Crystal record: CsAlSTe (Pmm2)

CsAlSTe was derived from KScSTe (Pmm2; itself a randomly generated crystal) by replacing Sc by Al, then replacing K by Cs.

Structure relaxed by r2SCAN in the program VASP. Also run on that structure: PBE (ABINIT). Relaxed separately: PBEsol (GPAW) and the machine-learned potential MACE-MPA-0.

Computing times, on virtual CPUs of a shared server
Method | k-points | One run
r2SCAN (VASP) | 10×9×5 | not given
r2SCAN (GPAW) | 10×9×5 | 2.5 min on 4 CPUs
PBEsol (GPAW) | 10×9×5 | 3.2 min on 2 CPUs
PBE (ABINIT) | 10×9×5 | not given
TPSS (VASP) | 10×9×5 | not given
MACE-MPA-0 | n/a | under 1 s on 1 CPU
One run is the wall time to compute the 4-atom cell from scratch, at fixed geometry with those k-points, plus any analysis of its bands, orbitals and charges, which differs between methods.

A machine-learned potential finds that this structure, once disturbed, distorts and gains at least 112 meV per atom. The density of states is a broadened average over interpolated bands, and can be 20% or more from the value at the Fermi level itself. Spin-orbit coupling is left out of the properties listed below, though the crystal holds Te. The formation energy's elemental references include the S8 molecule.

Property | Method and value
Band gap (eV) | r2SCAN gives 0.07, PBEsol gives 0.00, PBE gives 0.00
Formation energy (eV/atom) | r2SCAN gives −0.986, PBEsol gives −0.806, MACE-MPA-0 gives −0.829
Volume per atom (Å³) | r2SCAN gives 35.68, PBEsol gives 34.86, MACE-MPA-0 gives 36.65
Density of states at E_F (states/eV per atom) | PBEsol gives 0.09, PBE gives 0.08
Highest phonon at Γ (cm⁻¹) | MACE-MPA-0 gives 340

At 0 K, local-orbital PBE in the program CP2K finds it unstable against strain.

{"space_group": "Pmm2 (No. 25)", "abc_angstrom": [3.925, 4.29, 8.477], "angles": [90, 90, 90], "sites": [["S", "1c", 0.5, 0, 0.8395], ["Cs", "1d", 0.5, 0.5, 0.5344], ["Al", "1a", 0, 0, 0.9883], ["Te", "1b", 0, 0.5, 0.1677]]}